Relaxed surfaces of Bi8Zr3Ti5O28 (P1)

Miller indices refer to the conventional cell with roughly a = 7.5 Å, b = 7.5 Å, c = 10.6 Å, alpha = 90.2°, beta = 90.4°, gamma = 90.1°. A slab's termination, or an adsorbate's site, needn't be the most stable one. Unless it was free, the lattice is the bulk crystal's, which may come from another functional.

A (100) slab (16 Bi, 56 O, 10 Ti and 6 Zr atoms), relaxed in r2SCAN with the first 36 atoms held:
88
Lattice="7.5273 0 0 0.0358 10.6715 0 0 0 28.6894" pbc="T T F"
O 2.4 2.133 11.539
O 6.01 3.593 11.487
O 2.191 9.885 11.541
O 5.991 7.133 11.697
Bi 4.276 8.481 11.733
Bi 0.345 8.3 11.776
O 4.625 1.422 12.664
O 0.015 1.393 12.839
O 3.803 4.263 12.763
O 0.933 4.195 12.937
Bi 2.51 0.635 13.111
Ti 2.266 5.537 13.111
Ti 6.123 0.309 13.301
Bi 5.586 5.503 13.264
O 0.989 6.95 13.512
O 3.813 6.808 13.599
O 7.387 9.419 13.574
O 4.53 9.463 13.652
O 5.934 0.824 15.037
O 2.299 4.741 15.124
Bi 0.603 3.355 15.202
O 5.976 7.372 15.227
Zr 0.425 8.137 15.156
Ti 4.075 8.316 15.182
O 2.345 8.928 15.217
O 5.792 4.524 15.345
O 2.119 1.842 15.368
Bi 4.089 3.009 15.608
O 3.698 6.77 16.485
O 0.801 6.712 16.57
O 4.621 9.413 16.558
O 0.128 9.593 16.631
Bi 5.713 5.966 16.9
Bi 1.882 0.169 16.975
Zr 5.954 0.212 17.007
Ti 2.216 5.629 17.05
O 2.493 8.276 7.203
O 6.013 7.734 7.298
O 5.817 1.022 7.571
Bi 0.77 3.391 7.66
O 2.18 4.959 7.676
Bi 4.448 2.621 7.834
Zr 0.52 7.974 7.761
Ti 4.238 8.053 7.896
O 2.233 1.857 7.984
O 6.086 4.12 8.076
O 0.235 9.625 8.791
O 3.927 6.661 9.039
O 4.496 9.428 9.007
O 0.792 6.77 9.195
Zr 6.012 0.179 9.37
Bi 1.979 0.282 9.459
Ti 2.288 5.457 9.5
Bi 5.701 5.36 9.701
O 4.62 1.703 9.844
O 0.94 4.033 9.766
O 3.828 4.203 9.938
O 0.149 1.344 9.971
O 2.268 6.038 11.317
O 5.966 9.961 11.346
Zr 0.411 2.88 11.462
Ti 4.222 2.877 11.461
O 0.903 4.131 17.274
O 0.126 1.447 17.409
O 4.693 1.8 17.379
O 3.732 4.214 17.379
O 2.289 6.284 18.793
O 5.956 9.987 18.892
O 2.375 2.164 19.001
Zr 0.365 2.957 19.004
Ti 4.163 2.972 18.979
O 5.967 3.859 19.078
O 2.204 9.959 19.209
O 6.014 6.961 19.536
Bi 4.135 8.294 19.641
Bi 0.353 8.271 19.671
O 4.593 1.59 20.214
O 7.306 1.475 20.272
O 3.723 4.257 20.296
O 0.984 4.278 20.394
Ti 6.052 0.141 20.506
Ti 2.204 5.656 20.492
Bi 2.646 0.693 20.708
Bi 5.587 5.279 20.827
O 3.858 6.659 21.097
O 1.127 6.967 21.135
O 4.355 9.854 21.093
O 7.186 9.54 21.204

A (101) slab (16 Bi, 56 O, 10 Ti and 6 Zr atoms), relaxed in r2SCAN with the first 32 atoms held:
88
Lattice="7.5273 0 0 0.0063 13.1244 0 0 0 27.3141" pbc="T T F"
Ti 2.266 6.746 11.631
Bi 1.911 0.182 11.749
Zr 0.418 3.593 11.732
Ti 4.274 3.618 11.748
Ti 4.075 10.21 11.731
Zr 5.984 0.235 11.751
Bi 5.586 6.806 11.776
Zr 0.425 10.048 11.812
O 3.803 5.503 12.078
O 4.621 11.898 12.227
O 0.128 12.087 12.184
O 2.4 3.056 12.299
O 0.933 5.547 12.259
O 5.976 9.463 12.309
O 4.625 3.12 13.628
O 2.299 7.25 13.736
O 3.698 9.692 13.686
O 5.93 0.65 13.841
O 0.015 3.197 13.788
O 0.801 9.694 13.788
O 2.155 0.667 13.977
O 5.792 7.199 14.042
Bi 2.51 2.732 14.446
Bi 5.713 9.273 14.487
Bi 0.603 6.16 14.596
Ti 6.123 2.575 14.789
Ti 2.216 9.083 14.802
Bi 4.246 12.752 14.94
Bi 4.089 6.109 15.127
Bi 0.315 12.629 15.08
O 2.119 5.016 15.601
O 5.962 11.628 15.686
O 2.87 3.739 7.576
O 4.617 11.633 7.61
O 7.52 11.918 7.594
Bi 6.066 5.247 7.748
O 0.575 5.502 7.796
O 6.066 9.188 7.92
O 2.281 9.251 8.194
O 5.922 3.249 8.265
Ti 6.155 11.058 8.447
Bi 0.007 0.758 8.521
Bi 4.068 2.34 8.717
Bi 2.795 11.305 8.651
Ti 1.92 4.669 8.825
Bi 4.268 8.226 8.864
Bi 0.465 8.261 8.937
O 1.822 0.364 9.443
O 5.853 6.591 9.455
O 6.198 12.74 9.741
O 0.888 3.573 9.765
O 2.306 6.292 9.83
O 7.444 10.174 9.828
O 4.493 10.25 9.843
O 3.61 3.908 9.992
O 4.771 1.785 11.164
O 0.988 8.129 11.237
O 3.84 8.102 11.231
O 2.36 10.741 11.369
O 0.153 1.485 11.528
O 6.033 4.323 11.606
O 2.338 10.624 15.837
O 4.401 1.525 15.932
O 5.942 4.098 15.878
O 0.875 8.055 15.914
O 3.791 8.164 15.924
O 7.31 1.453 15.952
O 2.192 2.555 16.964
O 1.116 12.581 17.144
O 4.545 6.025 17.362
O 3.835 12.552 17.529
Ti 2.292 11.084 17.564
O 0.046 5.93 17.716
Ti 3.612 1.631 17.782
Zr 5.883 4.508 17.755
Bi 1.835 4.637 17.84
Ti 4.094 8.101 17.803
Zr 0.479 8.042 17.863
Zr 0.524 1.359 17.962
Bi 5.717 11.638 17.979
O 5.964 8.262 18.132
O 3.756 9.916 18.087
O 0.973 10.006 18.227
O 4.538 3.105 18.379
O 0.042 3.376 18.358
O 2.42 7.489 18.426
O 6.366 0.43 18.554
O 2.291 1.14 18.975
